Relaxed surfaces of Ni2Mn3O8 (C2/m)

Miller indices refer to the conventional cell with roughly a = 9.3 Å, b = 5.7 Å, c = 4.8 Å, beta = 96.5°. A slab's termination, or an adsorbate's site, needn't be the most stable one. Unless it was free, the lattice is the bulk crystal's, which may come from another functional.

A (100) slab (9 Mn, 6 Ni and 24 O atoms, net moment 15 μB), relaxed in PBEsol:
39
Lattice="4.82 0 0 0 5.6136 0 0 0 27.2112" pbc="T T F"
Ni 4.498 0 7.558
O 3.603 1.488 8.024
O 3.603 4.125 8.024
O 1.405 0 8.055
O 1.265 2.807 8.119
Mn 4.47 2.807 9
Mn 2.081 1.374 9.124
Mn 2.081 4.24 9.124
O 2.737 0 10.148
O 2.917 2.807 10.068
O 0.479 1.511 10.154
O 0.479 4.102 10.154
Ni 4.417 0 11.013
Ni 0.052 2.807 11.66
O 3.987 1.306 12.517
O 3.987 4.308 12.517
O 1.577 0 12.634
O 1.722 2.807 12.577
Mn 0 0 13.606
Mn 2.41 1.446 13.606
Mn 2.41 4.168 13.606
O 3.243 0 14.577
O 3.098 2.807 14.635
O 0.833 1.306 14.695
O 0.833 4.308 14.695
Ni 4.768 2.807 15.551
Ni 0.403 0 16.198
O 2.083 0 17.063
O 4.341 1.511 17.057
O 1.903 2.807 17.143
O 4.341 4.102 17.057
Mn 2.739 1.374 18.087
Mn 2.739 4.24 18.087
Mn 0.35 2.807 18.212
O 3.555 2.807 19.093
O 3.415 0 19.156
O 1.217 1.488 19.187
O 1.217 4.125 19.187
Ni 0.322 0 19.654
